Relaxed structures from a DFT study of P on O's site in Al2O3 (R-3c)

They can include metastable forms, forms that only their symmetry keeps from distorting, and reference structures, such as a clean host or a free molecule. Many lattices were held, and may come from another functional. Learned potentials proposed many of the starting structures, and made any amorphous part.

A supercell with the defect (152 Al, 227 O and 1 P atoms, charge +1), relaxed in r2SCAN:
380
Lattice="4.7596 8.2438 12.9963 -4.7596 8.2438 -12.9963 -11.8989 6.8698 8.6642" pbc="T T T"
Al -4.763 8.253 -11.074
Al -7.142 9.616 -10.586
O -5.49 9.502 -9.749
Al -9.524 10.99 -8.904
Al -4.762 8.234 -8.425
O -3.841 6.849 -7.59
O -6.411 8.123 -7.583
O -4.032 9.711 -7.582
O -6.221 10.98 -7.586
Al -7.144 9.612 -6.74
Al -2.38 6.878 -6.26
Al -9.523 10.987 -6.257
Al -4.759 10.966 -6.259
O -3.305 5.516 -5.419
O -5.49 6.756 -5.414
O -3.11 8.35 -5.414
O -7.869 8.353 -5.417
O -5.684 9.607 -5.416
O -7.874 10.873 -5.415
O -3.109 10.859 -5.414
O -5.501 12.442 -5.417
O -10.262 12.469 -5.417
O -12.827 13.738 -5.418
Al -2.358 4.192 -4.554
Al -4.761 8.242 -4.572
Al -2.379 12.331 -4.565
Al -11.906 12.363 -4.577
Al -7.155 12.356 -4.571
Al -4.764 5.507 -4.077
Al -7.139 9.614 -4.092
Al -2.381 9.608 -4.09
Al -14.279 13.743 -4.1
Al -9.529 13.732 -4.091
Al -4.781 13.705 -4.091
O -8.789 9.505 -3.252
O -13.362 12.37 -3.255
O -1.667 13.637 -3.265
O -13.554 15.222 -3.252
O -1.645 2.895 -3.226
O -1.642 5.405 -3.248
O -4.028 6.987 -3.244
O -6.215 8.244 -3.248
O -1.456 8.247 -3.244
O -4.029 9.505 -3.246
O -11.174 11.102 -3.25
O -6.413 11.097 -3.246
O -1.653 11.102 -3.249
O -8.605 12.36 -3.248
O -3.842 12.357 -3.244
O -11.177 13.625 -3.249
O -6.426 13.617 -3.228
Al -7.138 6.876 -2.407
Al -2.378 6.879 -2.399
Al -9.52 10.99 -2.412
Al -4.763 10.985 -2.403
Al -11.904 15.11 -2.408
Al -7.183 15.089 -2.365
Al -2.384 4.131 -1.906
Al -4.757 8.245 -1.923
Al -11.894 12.37 -1.931
Al -7.138 12.358 -1.922
Al -2.387 12.372 -1.923
Al -14.278 16.48 -1.93
O -0.736 1.483 -1.094
O -0.728 4.015 -1.078
O -3.105 5.618 -1.073
O -5.677 6.873 -1.08
O -0.919 6.877 -1.076
O -7.863 8.134 -1.084
O -3.105 8.138 -1.074
O -10.234 9.733 -1.095
O -5.484 9.729 -1.08
O -0.729 9.733 -1.076
O -12.825 10.992 -1.098
O -8.057 10.991 -1.081
O -3.297 10.995 -1.075
O -10.248 12.254 -1.083
O -5.488 12.253 -1.078
O -0.733 12.259 -1.084
O -12.633 13.845 -1.084
O -7.874 13.843 -1.072
O -3.116 13.86 -1.09
O -15.203 15.106 -1.087
O -10.448 15.109 -1.081
O -5.692 15.121 -1.065
O -0.93 15.126 -1.109
O -12.63 16.369 -1.084
O -7.894 16.369 -1.054
Al -4.758 5.502 -0.235
Al -7.134 9.617 -0.24
Al -2.38 9.623 -0.234
Al -14.28 13.739 -0.243
Al -9.525 13.74 -0.236
Al -4.765 13.74 -0.238
Al 0 2.749 0.241
Al -7.129 6.874 0.241
Al -2.377 6.874 0.248
Al -9.497 11.001 0.237
Al -4.758 10.992 0.243
Al 0.001 10.994 0.238
Al -11.901 15.113 0.239
Al -2.384 15.121 0.233
Al -7.145 15.116 0.264
O -1.649 2.636 1.084
O -4.032 4.238 1.089
O -6.214 5.5 1.087
O -1.455 5.497 1.084
O -4.026 6.764 1.088
O -6.403 8.358 1.083
O -1.642 8.365 1.102
O -8.587 9.62 1.081
O -3.83 9.623 1.092
O -11.142 10.904 1.083
O -6.405 10.881 1.085
O -1.639 10.883 1.106
O -13.55 12.475 1.081
O -8.784 12.481 1.085
O -4.03 12.478 1.084
O -10.976 13.746 1.082
O -6.217 13.739 1.089
O -1.459 13.747 1.067
O -13.554 14.997 1.081
O -8.793 15 1.093
O -4.031 15.004 1.083
O -11.169 16.592 1.084
O -6.413 16.598 1.097
O -1.65 16.6 1.079
O -13.353 17.847 1.077
O -8.596 17.861 1.091
Al -2.38 4.123 1.924
Al -9.496 8.238 1.919
Al -4.756 8.246 1.927
Al 0.012 8.239 1.917
Al -11.895 12.392 1.926
Al -7.135 12.365 1.927
Al -2.389 12.38 1.916
Al -14.279 16.482 1.925
Al -9.52 16.487 1.93
Al -4.76 16.487 1.933
Al -4.761 5.496 2.409
Al 0.004 5.482 2.399
Al -7.132 9.62 2.408
Al -2.371 9.615 2.421
Al -11.791 9.7 2.415
Al -9.51 13.745 2.411
Al -4.763 13.744 2.411
Al 0.002 13.767 2.381
Al -11.899 17.847 2.406
Al -7.138 17.863 2.418
O -3.111 2.858 3.249
O -0.921 4.118 3.246
O -7.862 5.385 3.25
O -3.111 5.381 3.248
O -0.738 6.98 3.234
O -8.05 8.241 3.247
O -0.941 12.411 3.23
O -12.625 13.638 3.246
O -0.732 15.226 3.244
O -12.624 19.338 3.243
O -5.681 4.123 3.252
O -5.481 6.984 3.252
O -3.289 8.246 3.261
O -10.197 9.524 3.253
O -5.48 9.507 3.251
O -0.685 9.512 3.317
O -12.604 11.131 3.25
O -7.854 11.107 3.252
O -3.089 11.102 3.268
O -10.428 12.375 3.255
O -5.672 12.365 3.252
O -7.861 13.629 3.251
O -3.113 13.629 3.25
O -10.247 15.226 3.253
O -5.487 15.226 3.253
O -12.821 16.483 3.251
O -8.062 16.489 3.254
O -3.301 16.486 3.251
O -10.249 17.748 3.251
O -5.487 17.749 3.254
O -7.867 19.347 3.256
Al -0.053 11.089 4.01
Al -0.005 2.738 4.089
Al -7.134 6.87 4.091
Al -2.39 6.855 4.09
Al -9.494 11.006 4.103
Al -4.757 10.989 4.093
Al -11.896 15.118 4.093
Al -7.139 15.116 4.092
Al -2.381 15.114 4.089
Al -9.515 19.23 4.093
Al -2.389 4.107 4.568
Al 0.006 8.144 4.562
Al -9.515 8.245 4.574
Al -4.76 8.245 4.576
Al -11.88 12.377 4.576
Al -7.129 12.37 4.573
Al -2.393 12.367 4.584
Al -9.519 16.487 4.574
Al -4.759 16.486 4.576
Al -11.904 20.606 4.566
O 0.927 6.717 5.291
O -4.038 4.005 5.413
O 0.731 3.977 5.402
O -6.416 5.607 5.413
O -1.668 5.591 5.408
O -8.601 6.869 5.413
O -3.844 6.865 5.417
O -11.177 8.133 5.414
O -6.409 8.132 5.415
O -1.628 8.112 5.44
O -8.787 9.729 5.419
O -4.02 9.729 5.417
O -1.384 10.947 5.415
O -10.97 10.995 5.416
O -6.213 10.99 5.414
O 0.741 12.165 5.414
O -8.782 12.257 5.417
O -4.025 12.252 5.418
O -1.641 13.832 5.417
O -11.166 13.857 5.417
O -6.407 13.853 5.414
O -8.596 15.115 5.415
O -3.832 15.108 5.413
O -11.171 16.38 5.418
O -6.41 16.376 5.416
O -8.794 17.973 5.417
O -4.033 17.97 5.416
O -10.982 19.239 5.413
O -6.222 19.234 5.415
O -8.795 20.5 5.415
O 0.881 9.35 5.85
Al -0.029 5.445 6.247
Al -4.777 5.483 6.258
Al -11.893 9.625 6.262
Al -7.139 9.614 6.257
Al -2.381 9.607 6.273
Al -9.515 13.743 6.255
Al -4.76 13.742 6.258
Al 0.004 13.726 6.267
Al -11.9 17.863 6.256
Al -7.141 17.861 6.256
Al -2.426 6.845 6.738
Al -7.146 6.868 6.738
Al -9.516 10.991 6.742
Al -4.773 10.994 6.739
Al -11.898 15.118 6.741
Al -7.138 15.116 6.737
Al -2.377 15.115 6.74
Al -9.52 19.237 6.737
Al 0.025 10.992 6.828
P 1.366 8.34 7.312
O 1.446 5.411 7.552
O -3.332 5.476 7.582
O -0.849 6.678 7.635
O -10.251 6.758 7.576
O -5.501 6.751 7.581
O -7.871 8.352 7.579
O -3.134 8.353 7.586
O -10.443 9.617 7.58
O -5.686 9.614 7.58
O -7.867 10.879 7.578
O -3.138 10.907 7.586
O 1.67 11 7.633
O -10.247 12.479 7.578
O -5.492 12.481 7.573
O -0.731 12.483 7.591
O -8.062 13.743 7.576
O -3.303 13.746 7.58
O -10.249 15.005 7.582
O -5.487 15.005 7.576
O -7.87 16.599 7.583
O -10.444 17.865 7.584
O -5.684 17.86 7.58
O -7.875 19.121 7.583
O -10.255 20.722 7.576
O -1.021 9.661 7.651
Al -9.519 8.243 8.42
Al -4.781 8.231 8.426
Al -11.897 12.367 8.42
Al -7.139 12.367 8.411
Al -2.388 12.388 8.432
Al -9.521 16.488 8.417
Al -4.759 16.488 8.417
Al -11.906 20.618 8.405
Al -0.325 8.192 8.594
Al -7.141 9.616 8.902
Al -2.466 9.685 8.926
Al 2.297 9.743 8.945
Al -9.516 13.736 8.895
Al -4.761 13.744 8.9
Al -7.138 17.861 8.902
O -10.979 8.243 9.742
O -6.229 8.24 9.746
O 3.237 8.269 9.665
O -8.792 9.5 9.738
O -11.169 11.101 9.738
O -6.41 11.103 9.74
O -8.593 12.36 9.728
O -11.163 13.628 9.748
O -6.405 13.626 9.728
O -1.655 13.639 9.748
O -8.794 15.224 9.742
O -4.027 15.227 9.743
O -6.214 16.487 9.738
O -11.173 21.875 9.74
O -4.05 6.975 9.755
O 0.667 6.982 9.757
O -1.584 8.278 9.832
O -4.07 9.515 9.756
O 0.663 9.534 9.838
O -1.675 11.128 9.77
O -3.847 12.374 9.752
O 0.916 12.395 9.779
O -10.979 16.491 9.757
O -8.797 17.751 9.751
O -11.17 19.344 9.756
Al 2.355 6.885 10.568
Al -9.513 10.986 10.566
Al -4.772 11 10.597
Al -0.024 11.028 10.627
Al -7.132 15.107 10.557
Al -9.511 19.245 10.574
Al -7.13 12.348 11.049
Al -4.773 8.243 11.079
Al -2.39 12.372 11.079
Al -9.508 16.485 11.064
Al -4.747 16.489 11.06
Al -0.008 8.275 11.153
O 1.653 8.138 11.92
O -10.251 9.714 11.905
O -5.491 9.726 11.915
O -8.052 10.968 11.891
O -3.306 10.989 11.918
O 1.454 11.006 11.937
O -10.225 12.232 11.873
O -5.486 12.249 11.909
O -0.739 12.264 11.927
O -7.84 13.836 11.862
O -3.101 13.854 11.914
O -10.435 15.116 11.926
O -5.657 15.105 11.898
O -7.846 16.383 11.887
O -10.257 20.483 11.916
O -0.749 9.744 11.96
O -10.262 17.932 11.961
Al -9.481 13.723 12.68
Al -7.109 17.869 12.726
Al -7.134 9.608 12.751
Al -2.394 9.615 12.775
Al 2.381 9.628 12.764
Al -4.735 13.725 12.751
Al -9.519 10.947 13.2
Al -4.748 10.983 13.235
Al -7.062 15.1 13.18
Al -9.51 19.245 13.223
Al -0.006 10.994 13.261
O -8.715 12.406 14.017
O -8.685 14.962 13.972
O -8.535 17.913 14.037
O 0.923 9.617 14.087
O -6.389 10.858 14.075
O -1.654 10.883 14.096
O -4.018 12.471 14.076
O -6.182 13.728 14.061
O -4.016 15 14.077
O -6.38 16.611 14.053
Al -9.146 16.496 14.849
Al -7.058 12.335 14.907
Al -2.374 12.366 14.926
Al -9.42 13.477 15.277
Al -4.741 13.746 15.402
O -5.663 12.36 16.239
O -7.839 13.601 16.21
O -5.481 15.227 16.241
O -7.937 16.559 16.211
Al -7.149 15.126 17.069
Al -2.382 12.364 17.57
O -6.431 13.86 18.401
Al -4.767 13.741 19.247
Al -7.136 15.121 19.727
